Relaxed structures: In0.75Ga0.25As/In0.5Al0.1875Ga0.3125As on In0.5Al0.5As(110)

Each layer is strained to the substrate's lattice, and an alloy is one quasirandom cell.

Bulk In0.75Ga0.25As, strained in its (110) plane (16 As, 4 Ga and 12 In atoms), relaxed in r2SCAN+rVV10:
32
Lattice="8.3099 0 0 0 11.752 0 0 0 8.5604" pbc="T T T"
In 0.018 5.925 1.049
In 4.138 5.923 1.05
As 2.081 10.118 0.96
As 2.088 4.363 1.073
As 6.222 4.394 1.068
As 6.232 10.208 1.074
In 0.025 11.728 1.051
In 4.132 11.735 1.054
As 0.007 1.451 3.215
As 4.14 1.36 3.324
In 2.098 2.975 3.271
In 6.206 2.978 3.274
As 4.153 7.244 3.309
As 0.002 7.274 3.316
In 2.095 8.812 3.257
In 6.215 8.804 3.269
As 2.077 4.564 5.351
As 6.232 4.592 5.368
Ga 0.017 5.926 5.364
Ga 4.138 5.917 5.366
As 2.171 10.27 5.446
As 6.138 10.36 5.353
In 0.022 11.749 5.368
Ga 4.135 11.736 5.372
As 4.155 1.391 7.381
In 2.101 2.983 7.433
In 6.207 2.989 7.439
As 4.065 7.329 7.387
As 0.094 7.359 7.376
Ga 2.098 8.79 7.425
In 6.218 8.805 7.436
As 8.308 1.483 7.486

Bulk In0.5Al0.1875Ga0.3125As, strained in its (110) plane (3 Al, 16 As, 5 Ga and 8 In atoms), relaxed in r2SCAN+rVV10:
32
Lattice="8.3099 0 0 0 11.752 0 0 0 8.2923" pbc="T T T"
As 6.122 4.408 0.933
As 2.075 10.168 0.927
As 2.183 4.519 1.04
Ga 4.187 5.917 1.003
In 8.276 5.927 1.004
As 6.232 10.051 1.038
In 4.191 11.693 0.999
In 8.271 11.698 0.995
As 0.002 1.469 3.106
In 6.194 2.988 3.148
As 4.263 7.244 3.107
In 2.113 8.759 3.142
Al 6.198 8.755 3.144
As 4.155 1.35 3.216
In 2.117 2.988 3.151
As 8.204 7.351 3.215
As 2.074 4.63 5.186
Ga 4.183 5.93 5.212
Ga 8.277 5.943 5.218
As 6.124 10.167 5.186
Ga 4.189 11.694 5.22
In 8.272 11.702 5.22
As 6.231 4.521 5.292
As 2.179 10.282 5.288
As 4.266 1.47 7.147
In 2.115 2.99 7.22
Al 6.196 2.992 7.221
As 0.003 7.457 7.15
Ga 2.118 8.767 7.217
Al 6.205 8.765 7.225
As 8.201 1.591 7.255
As 4.163 7.349 7.253

A superlattice of the two layers (6 Al, 64 As, 18 Ga and 40 In atoms), relaxed in r2SCAN:
128
Lattice="8.3099 0 0 0 11.752 0 0 0 33.7053" pbc="T T T"
As 6.215 4.305 0.987
In 4.168 5.907 1.033
As 6.229 10.136 0.955
As 2.08 10.171 1.001
In 8.293 11.73 1.039
As 2.083 4.385 1.09
In 8.287 5.904 1.054
In 4.171 11.738 1.058
As 0.001 1.436 3.214
In 6.213 8.797 3.216
As 4.146 1.349 3.328
In 2.097 2.963 3.27
In 6.206 2.968 3.25
As 4.156 7.228 3.296
As 8.305 7.261 3.312
In 2.094 8.801 3.258
As 2.076 4.552 5.35
As 6.232 4.58 5.346
As 6.138 10.338 5.32
Ga 0.015 5.918 5.359
Ga 4.139 5.909 5.36
As 2.172 10.253 5.448
In 0.02 11.733 5.364
Ga 4.137 11.72 5.368
As 4.157 1.377 7.374
In 2.101 2.968 7.43
In 6.207 2.979 7.421
As 0.093 7.346 7.37
As 4.067 7.313 7.389
Ga 2.1 8.773 7.423
In 6.218 8.793 7.42
As 8.306 1.469 7.481
As 2.083 10.104 9.512
As 2.09 4.352 9.628
As 6.222 4.38 9.613
In 0.018 5.909 9.597
In 4.14 5.915 9.621
As 6.231 10.189 9.628
In 0.025 11.709 9.604
In 4.135 11.719 9.602
As 0.008 1.428 11.77
In 2.099 2.955 11.819
In 6.207 2.958 11.813
In 2.097 8.803 11.806
In 6.217 8.797 11.84
As 4.142 1.342 11.867
As 4.154 7.235 11.891
As 0.004 7.265 11.856
As 2.08 4.544 13.894
As 6.235 4.58 13.894
Ga 0.021 5.91 13.894
As 6.14 10.34 13.945
In 0.029 11.741 13.937
Ga 4.138 11.724 13.916
Ga 4.139 5.902 13.952
As 2.181 10.249 13.998
As 4.161 1.383 15.918
As 0.096 7.353 15.885
As 8.307 1.508 16.045
In 2.119 3.002 16.006
In 6.195 3.004 15.978
As 4.071 7.245 16.037
Ga 2.121 8.747 15.965
In 6.203 8.763 16.025
As 2.076 10.118 18.006
As 2.183 4.498 18.147
As 6.125 4.49 18.128
Ga 4.156 5.926 18.148
In 8.307 5.946 18.119
In 4.157 11.69 18.118
In 8.307 11.692 18.125
As 6.233 10.121 18.273
As 0.006 1.482 20.224
As 4.255 7.265 20.24
As 4.15 1.363 20.33
In 2.116 2.998 20.276
In 6.195 2.999 20.289
As 8.207 7.367 20.336
In 2.11 8.773 20.26
Al 6.197 8.767 20.311
As 2.074 4.64 22.31
Ga 4.18 5.942 22.338
Ga 8.279 5.955 22.34
As 6.122 10.182 22.338
Ga 4.187 11.71 22.342
In 8.27 11.715 22.342
As 6.23 4.533 22.43
As 2.177 10.298 22.408
As 4.266 1.484 24.274
In 2.114 3.001 24.346
As 0.002 7.467 24.279
Ga 2.117 8.782 24.343
As 8.2 1.604 24.377
Al 6.197 3.006 24.357
As 4.162 7.362 24.376
Al 6.205 8.776 24.363
As 6.121 4.419 26.362
Ga 4.185 5.927 26.411
In 8.276 5.936 26.428
As 2.075 10.182 26.35
In 4.191 11.711 26.425
In 8.271 11.716 26.413
As 2.183 4.529 26.459
As 6.233 10.069 26.457
As 0.003 1.494 28.521
As 4.263 7.256 28.505
Al 6.199 8.763 28.548
As 4.156 1.369 28.647
In 2.119 3.01 28.58
In 6.195 3.009 28.584
As 8.203 7.36 28.645
In 2.112 8.77 28.566
As 2.075 4.65 30.621
Ga 4.183 5.952 30.607
As 6.128 10.186 30.567
In 8.269 11.711 30.621
As 6.229 4.535 30.738
Ga 8.276 5.963 30.661
As 2.171 10.303 30.71
Ga 4.19 11.708 30.651
As 4.262 1.479 32.587
In 2.098 2.968 32.623
As 4.158 7.436 32.588
As 8.308 7.464 32.617
Al 6.215 8.805 32.604
As 8.203 1.565 32.666
Al 6.212 2.975 32.651
Ga 2.097 8.812 32.654
